Relaxed structures: Fm-3m TiN(100) on Cmcm VB(010)

1 cell of TiN(100) on 1 of VB(010), with [01-1] along [001]; the film is strained by +1.3% and −1.3% in the plane and +0.2% along its normal. The learned potential PET-MAD placed the film on the substrate, for up to three pairs of terminations. DFT then relaxed up to 6 Å on each side of the interface, with the rest of the substrate held and the rest of the film rigid, and the same atoms of each slab alone.

The interface (6 B, 6 N, 6 Ti and 6 V atoms), relaxed in r2SCAN+rVV10:
24
Lattice="2.9552 0 0 0 3.0308 0 0 0 35.84" pbc="T T F"
V 2.216 0 6.569
B 0.739 1.512 7.136
B 2.216 1.516 8.142
V 0.739 0 8.824
V 2.216 1.516 10.462
B 0.739 0 11.129
B 2.216 0 12.135
V 0.739 1.516 12.813
V 2.217 0 14.446
B 0.739 1.516 15.123
B 2.217 1.516 16.151
V 0.739 0 16.782
Ti 2.217 1.516 18.637
N 0.74 0.001 18.744
Ti 0.74 0.001 20.781
N 2.218 1.516 20.793
N 0.74 0.002 22.9
Ti 2.218 1.518 22.939
Ti 0.739 0.001 25.034
N 2.218 1.516 25.005
N 0.741 0 27.134
Ti 2.217 1.515 27.114
Ti 0.741 3.03 29.115
N 2.22 1.516 29.297

The strained slab of Fm-3m TiN(100) alone (6 N and 6 Ti atoms), relaxed in r2SCAN+rVV10:
12
Lattice="2.9552 0 0 0 3.0308 0 0 0 24" pbc="T T F"
N 0.741 0.004 6.693
Ti 2.219 1.519 6.863
N 2.219 1.519 8.831
Ti 0.741 0.004 8.894
Ti 2.219 1.519 10.932
N 0.741 0.004 10.982
N 2.22 1.519 13.043
Ti 0.741 0.004 13.073
N 0.743 0.003 15.173
Ti 2.219 1.518 15.153
Ti 0.743 0.002 17.154
N 2.222 1.52 17.335
